Relaxed structures: amorphous Co75B20Ta5

A learned potential made each cell by melting and quenching, and DFT then relaxed it at 0 K.

A cell of the glass, with its volume free (20 B, 75 Co and 5 Ta atoms), relaxed in r2SCAN:
100
Lattice="10.0176 0 0 0 10.0176 0 0 0 10.0176" pbc="T T T"
B 8.207 1.258 0.106
Co 2.699 4.914 0.119
B 0.95 6.036 0.093
Co 4.895 3.911 0.324
Co 0.373 1.564 0.438
B 6.646 1.918 0.709
Ta 6.424 9.648 0.704
Co 3.23 0.101 0.948
Co 2.62 2.555 0.935
Co 9.132 9.151 0.943
Co 8.707 3.156 0.993
B 0.891 7.891 1.006
Co 0.672 4.155 1.062
Ta 6.855 5.531 1.114
Co 9.293 6.521 1.142
B 4.31 8.358 1.272
B 7.745 7.755 1.475
Co 4.061 6.202 1.691
Ta 4.776 1.774 2.14
B 2.555 4.369 2.073
Co 1.583 6.232 2.054
Co 8.238 1.162 2.191
Co 0.986 0.209 2.271
Co 6.777 3.278 2.307
Co 5.931 7.501 2.306
Co 2.536 8.406 2.337
Co 4.482 4.115 2.717
Co 0.121 2.393 2.864
Co 8.916 4.614 2.874
B 1.016 4.431 3.028
Co 10.011 8.119 2.962
Co 4.755 9.44 2.993
B 2.925 0.536 3.05
Co 7.726 9.04 3.078
Co 8.067 6.713 3.326
Co 2.539 2.787 3.447
Co 6.574 0.917 3.939
Co 4.164 7.133 3.928
B 2.1 7.217 3.864
B 5.728 2.892 4.033
Co 2.663 5.191 4.015
Ta 6.112 5.349 4.064
Co 9.178 0.224 4.382
Co 7.971 2.987 4.44
Co 0.397 6.191 4.361
Co 1.496 1.02 4.569
Co 3.089 9.129 4.635
Co 4.096 1.356 4.679
Co 6.203 8.152 4.656
Co 0.399 3.831 4.814
B 9.783 2.01 4.914
Co 0.943 8.592 4.988
B 5.225 9.864 5.045
Co 4.203 3.674 5.171
Co 8.411 5.225 5.295
Co 8.579 7.85 5.294
B 4.006 5.567 5.589
B 5.118 6.875 5.802
Co 2.58 6.919 5.856
Co 6.121 2.278 5.973
Co 2.096 4.539 6.258
Co 8.548 1.765 6.446
Ta 7.209 9.759 6.397
Co 5.837 5.063 6.476
Co 4.456 8.712 6.478
Co 2.454 0.234 6.604
Co 0.259 6.938 6.64
Co 0.889 2.092 6.738
Co 9.977 9.603 6.774
Co 3.233 2.504 6.866
Co 9.918 4.345 7.085
Co 6.432 7.534 7.247
Co 4.786 0.815 7.288
Co 7.629 3.785 7.269
Co 8.212 6.114 7.432
B 8.632 8.153 7.514
Co 2.046 8.284 7.674
Co 4.078 6.881 7.848
Co 5.379 3.126 7.96
Co 3.734 4.648 7.954
Co 1.65 5.878 8.176
B 0.492 0.896 8.337
B 5.929 9.215 8.394
Co 6.877 1.233 8.469
Co 9.174 2.49 8.601
Co 1.422 3.432 8.719
Co 6.218 5.487 8.71
Co 2.456 1.239 8.791
Co 8.811 9.89 8.778
Co 3.876 9.271 8.878
Co 0.031 7.58 8.99
B 3.442 3.018 9.124
Co 9.111 4.975 9.287
Co 7.687 7.585 9.395
Co 7.087 3.456 9.543
Co 4.734 1.499 9.63
B 4.432 5.811 9.672
Co 1.25 9.463 9.704
Co 5.358 7.541 9.772
Co 2.722 7.397 9.981

A cell of the glass, with its volume free (20 B, 75 Co and 5 Ta atoms), relaxed in r2SCAN:
100
Lattice="10.0199 0 0 0 10.0199 0 0 0 10.0199" pbc="T T T"
B 7.305 3.457 0.18
Co 3.766 3.712 0.179
B 8.623 7.372 0.274
Co 6.473 7.679 0.313
Co 0.482 8.592 0.291
Co 7.739 5.411 0.355
Co 9.538 3.515 0.8
B 5.712 5.636 0.846
Co 1.77 4.927 1.01
Co 4.37 8.881 1.009
Ta 6.412 0.383 1.098
Co 3.92 1.393 1.208
Co 1.829 2.553 1.252
Ta 2.377 7.473 1.424
Co 5.848 3.783 1.508
Co 9.831 6.445 1.59
B 4.966 7.062 1.642
Co 1.995 0.055 1.793
B 7.704 6.736 1.819
Co 8.411 8.613 1.842
Co 9.455 0.687 1.89
Co 3.927 5.308 2.088
B 3.823 3.218 2.194
Co 7.742 2.291 2.313
Co 8.362 4.669 2.6
B 0.414 4.832 2.598
Co 6.289 8.403 2.757
Co 0.449 8.462 2.83
B 7.7 0.279 2.978
Co 0.12 2.822 3.017
Co 6.213 5.886 2.962
Co 5.401 1.886 3.053
Co 4.202 9.873 3.173
Co 2.818 1.768 3.444
B 6.694 3.71 3.368
Co 2.192 3.993 3.394
Co 4.151 7.404 3.42
Co 1.574 6.334 3.458
Co 0.787 0.52 3.865
Ta 8.81 6.711 3.918
Co 4.725 3.922 3.997
B 3.355 5.554 4.023
B 8.396 3.364 4.121
Co 2.321 8.786 4.074
Co 8.636 9.155 4.31
Co 6.287 0.168 4.435
Co 8.773 1.41 4.43
Co 0.081 4.619 4.744
Co 6.51 7.625 4.904
Co 7.282 4.879 4.961
Co 6.677 2.474 5.105
Co 4.971 5.985 5.187
Co 0.95 2.433 5.305
Co 4.39 1.878 5.382
Co 2.829 6.94 5.447
Co 0.593 7.765 5.404
Co 2.449 0.6 5.576
Co 2.859 4.412 5.75
Ta 4.413 8.915 5.669
Co 8.787 3.149 6.166
Co 8.377 7.896 6.218
Co 0.14 9.963 6.248
Co 7.728 0.412 6.317
B 5.79 0.827 6.431
B 2.622 2.481 6.386
Co 5.327 4.025 6.414
Co 9.053 5.665 6.702
Co 6.563 6.119 6.872
B 7.32 4.322 6.991
Co 1.394 6.128 6.956
Co 2.243 8.826 7.134
Co 6.276 8.441 7.223
Co 0.852 3.779 7.294
Co 4.126 6.447 7.373
Co 4.098 0.749 7.59
Co 6.785 2.405 7.575
B 8.261 9.188 7.71
Co 9.268 1.455 7.84
Co 3.761 3.179 7.829
Co 1.708 1.507 7.882
Co 0.026 8.005 7.904
Co 6.435 0.25 8.506
Co 7.951 7.079 8.487
B 0.718 9.773 8.506
Co 8.509 3.861 8.551
Co 2.625 5.01 8.597
B 5.821 6.851 8.593
Co 4.41 8.528 8.61
Co 5.913 4.642 8.923
Co 2.184 7.36 8.929
B 0.336 2.955 9.036
Ta 0.104 5.702 9.205
B 3.369 1.801 9.295
B 4.588 0.367 9.548
Co 5.532 2.261 9.518
Co 2.559 9.846 9.517
Co 8.479 9.432 9.586
Co 8.108 1.748 9.845
Co 4.229 6.429 9.838
Co 0.485 1.148 9.969

A cell of the glass, with its volume free (20 B, 75 Co and 5 Ta atoms), relaxed in r2SCAN:
100
Lattice="10.0121 0 0 0 10.0121 0 0 0 10.0121" pbc="T T T"
Ta 5.423 9.839 0.104
Co 3.092 3.768 0.451
Co 7.123 5.515 0.498
Co 3.546 6.172 0.544
Co 7.173 2.867 0.772
Ta 1.356 8.056 1.116
Co 0.682 3.611 1.154
B 5.53 6.424 1.344
Co 7.637 0.617 1.406
Co 8.997 6.621 1.418
Ta 0.765 0.923 1.487
Co 5.319 4.354 1.602
Co 3.167 0.052 1.716
Co 4.422 8.046 1.657
Co 6.886 8.109 1.657
Co 1.512 5.665 1.782
B 8.909 2.435 1.924
Co 4.709 2.122 1.973
Co 8.356 4.321 2.297
Co 9.235 8.959 2.299
Co 2.46 2.465 2.407
Co 5.567 0.081 2.823
Co 3.245 4.723 2.765
B 9.947 5.28 2.824
B 4.676 6.149 2.909
Co 6.703 5.853 2.976
Co 7.032 2.427 3.087
B 7.466 9.445 3.188
Co 0.28 7.187 3.342
Co 2.803 7.236 3.261
B 3.792 9.053 3.33
Co 9.126 1.022 3.39
Co 0.358 3.32 3.444
Co 1.502 9.361 3.565
Co 7.999 7.573 3.91
Co 5.418 7.852 3.911
Co 3.425 0.931 4.016
B 5.31 1.828 4.048
Co 5.21 4.037 3.979
B 7.315 4.244 4.144
Co 2.709 3.408 4.549
Co 1.456 5.443 4.516
Co 1.183 1.493 4.594
Co 8.947 5.397 4.552
Co 7.116 0.696 4.742
Co 4.04 5.987 4.942
Co 9.282 9.282 4.945
B 6.48 2.893 5.046
Co 8.702 2.373 5.217
Co 3.36 8.558 5.257
Co 6.595 6.155 5.373
Co 0.992 7.728 5.369
Co 5.06 0.166 5.562
Co 4.388 2.448 5.805
B 1.405 9.634 5.757
B 5.034 7.501 5.893
Co 6.87 8.572 5.869
Co 0.476 3.706 5.956
B 2.583 6.696 6.003
Co 7.769 4.29 6.253
B 2.201 2.637 6.434
Co 8.726 7.008 6.411
Co 2.856 0.794 6.625
Co 2.607 4.671 6.636
Co 8.281 0.384 6.757
Co 0.512 1.205 6.759
Co 6.637 2.128 6.833
Ta 5.25 4.569 6.804
B 6.397 0.027 7.308
Co 1.061 6.445 7.261
Co 2.33 8.544 7.333
B 5.877 7.04 7.359
Co 9.93 8.823 7.416
Co 4.844 8.739 7.544
Co 8.859 2.601 7.656
Co 9.501 4.916 7.687
Co 3.695 6.562 7.793
Co 4.901 1.127 7.931
Co 3.586 2.971 8.02
Co 7.315 5.969 8.121
Co 7.42 8.465 8.184
B 9.43 0.632 8.426
B 3.359 9.996 8.4
Co 7.06 3.679 8.599
B 3.126 4.83 8.646
Ta 1.232 2.958 8.669
B 1.224 7.85 8.819
Co 7.309 1.034 8.924
Co 1.309 0.086 9.03
Co 9.401 6.969 9.013
Co 5.11 4.941 9.264
Co 1.423 5.608 9.446
Co 5.622 7.32 9.502
Co 3.27 8.367 9.529
Co 5.249 2.608 9.687
Co 9.025 4.397 9.807
Co 3.184 1.376 9.879
B 7.676 7.431 9.926
Co 8.976 9.261 9.934
Co 9.256 1.909 9.955

A cell of the glass, with its volume free (20 B, 75 Co and 5 Ta atoms), relaxed in r2SCAN:
100
Lattice="10.0104 0 0 0 10.0104 0 0 0 10.0104" pbc="T T T"
Co 0.045 3.855 0.003
Co 7.273 0.326 0.191
Co 8.128 5.482 0.253
Co 0.062 6.684 0.635
Co 1.571 2.084 0.66
Co 9.318 1.434 0.849
Co 3.858 5.241 0.915
Co 6.947 8.089 0.872
Co 9.226 8.889 0.873
B 3.439 9.097 0.905
B 4.591 2.948 0.987
Co 1.419 9.827 1.044
Co 3.738 1.075 1.077
Co 2.097 7.482 1.313
Co 6.323 2.019 1.592
Co 4.451 7.573 1.746
B 9.556 5.064 1.842
Co 1.579 5.205 1.836
Co 6.259 5.918 1.762
Co 7.838 3.937 1.949
Co 2.919 3.229 2.075
Co 5.474 9.795 2.122
Co 0.37 3.203 2.371
Co 8.447 6.734 2.384
B 9.969 0.297 2.465
Co 5.202 4.033 2.659
Co 0.499 8.341 2.819
Co 8.046 9.48 2.814
B 3.364 5.044 3.003
Co 2.981 9.276 2.998
Co 1.67 1.318 3.095
Co 8.634 1.853 3.076
B 0.459 6.286 3.153
Co 6.417 7.9 3.218
B 4.732 6.225 3.308
Co 4.2 1.606 3.416
B 6.835 3.045 3.452
Co 2.517 6.799 3.546
B 4.278 7.926 3.786
Co 6.488 1.176 3.936
B 3.702 3.578 3.917
Co 9.292 4.788 3.914
Co 1.703 4.292 4.102
Ta 6.873 5.324 4.186
Co 9.907 0.045 4.513
Ta 8.868 7.454 4.717
Co 4.926 9.632 4.695
B 8.249 1.145 4.887
Co 0.26 2.406 4.905
Co 5.388 3.16 5.009
Co 1.226 8.228 5.055
Co 2.501 0.392 5.166
Co 5.526 7.19 5.165
Co 7.921 3.109 5.283
Co 7.432 9.382 5.275
Co 2.83 2.661 5.356
Ta 3.72 5.432 5.461
Co 0.925 5.915 5.537
B 4.381 1.412 5.736
B 9.955 4.171 5.688
Co 3.363 8.125 5.713
B 5.847 8.805 6.321
Co 6.322 1.315 6.389
Co 8.487 5.299 6.416
B 1.075 1.604 6.522
Co 5.951 5.207 6.47
Co 8.975 0.952 6.7
Co 7.327 7.399 6.758
B 8.712 8.976 6.863
Co 9.961 7.533 6.999
Co 1.227 9.617 7.069
Co 4.506 3.309 7.184
Co 4.41 9.87 7.162
Ta 1.792 3.989 7.264
Co 9.443 3.189 7.414
Co 2.264 6.663 7.382
Co 2.907 1.601 7.465
Co 6.917 3.346 7.462
Co 4.872 7.376 7.517
B 3.006 8.529 7.728
Co 6.974 9.577 7.864
B 7.628 1.452 8.176
Co 9.944 5.658 8.31
Co 4.079 5.245 8.384
Co 6.922 5.785 8.375
B 8.371 4.393 8.534
Co 0.828 1.692 8.596
B 6.529 7.846 8.738
Co 9.341 9.951 8.824
Co 8.535 7.666 8.916
Ta 5.309 1.62 8.996
Co 2.793 -0.001 9.114
Co 1.016 8.16 9.066
Co 3.216 3.205 9.444
Co 1.947 5.532 9.522
Co 3.326 7.532 9.454
Co 5.099 9.14 9.593
Co 7.844 2.775 9.65
Co 5.408 6.592 9.8
Co 5.875 4.109 9.978
